Relaxed structures from a DFT study of one Ru atom on free-standing pristine monolayer 1H-MoS2, at 4% biaxial tension

They can include metastable forms and reference structures, such as a clean host or a free molecule. Learned potentials proposed many of the starting structures, and made any amorphous part.

A slab (Mo27RuS54, net moment 4 μB), relaxed in r2SCAN+rVV10:
82
Lattice="14.8468 8.5718 0 -14.8468 8.5718 0 0 0 17" pbc="T T F"
S -12.958 9.388 6.71
S 3.292 3.849 6.901
S -8.209 6.647 6.905
S 11.504 6.647 6.92
S 1.648 6.717 6.921
S 4.944 6.673 6.882
S 8.222 6.659 6.889
S -9.831 9.508 6.87
S -6.582 9.495 6.89
S -3.306 9.533 6.9
S 6.59 9.529 6.9
S -0.004 9.555 6.889
S 3.302 9.557 6.872
S -8.254 12.371 6.877
S -4.975 12.367 6.872
S -1.656 12.387 6.882
S 1.658 12.396 6.876
S 4.985 12.385 6.89
S -0.035 15.228 6.899
S 3.349 15.192 6.87
S -6.55 3.813 6.96
S -0.001 3.933 7.033
S -4.926 6.627 6.96
S -1.657 6.701 6.971
S 9.867 9.517 6.971
S 13.092 9.466 7.031
S -3.235 3.775 7.14
Mo 0.184 1.8 8.161
Mo -8.235 4.758 8.438
Mo 4.954 4.763 8.402
Mo -9.867 7.604 8.398
Mo -6.586 7.614 8.439
Mo 6.576 7.612 8.408
Mo 9.829 7.584 8.445
Mo -0.001 7.7 8.445
Mo 3.316 7.672 8.402
Mo -11.485 10.468 8.364
Mo -8.224 10.465 8.4
Mo -4.961 10.48 8.405
Mo -1.653 10.503 8.408
Mo 1.654 10.506 8.397
Mo 4.942 10.489 8.405
Mo -6.62 13.319 8.398
Mo -3.335 13.296 8.401
Mo 0.004 13.332 8.401
Mo 3.324 13.322 8.399
Mo 1.69 16.144 8.363
Mo -4.94 4.759 8.527
Mo 1.698 4.864 8.485
Mo -3.311 7.67 8.457
Mo 8.201 10.465 8.457
Mo -1.712 16.102 8.484
Mo -1.618 4.958 8.656
Mo 11.397 10.355 8.654
Ru -0.968 2.467 9.847
S -13.158 9.503 9.807
S 3.333 3.797 9.923
S 8.189 6.624 9.939
S -8.246 6.668 9.945
S 4.941 6.669 9.922
S -9.869 9.516 9.906
S -6.595 9.528 9.936
S 6.539 9.508 9.942
S -3.313 9.588 9.942
S 0.01 9.601 9.939
S 3.3 9.564 9.922
S -8.252 12.369 9.919
S -4.981 12.365 9.922
S -1.654 12.391 9.921
S 1.66 12.394 9.918
S 4.95 12.379 9.936
S 0.03 15.219 9.921
S 3.323 15.221 9.905
S -4.957 6.701 9.992
S 1.709 6.804 9.952
S -1.674 6.896 10.039
S 9.69 9.435 10.039
S 8.217 12.375 9.992
S -3.386 15.122 9.952
S -3.312 3.819 10.115
S 0.079 4.424 10.29
S 12.709 9.152 10.287
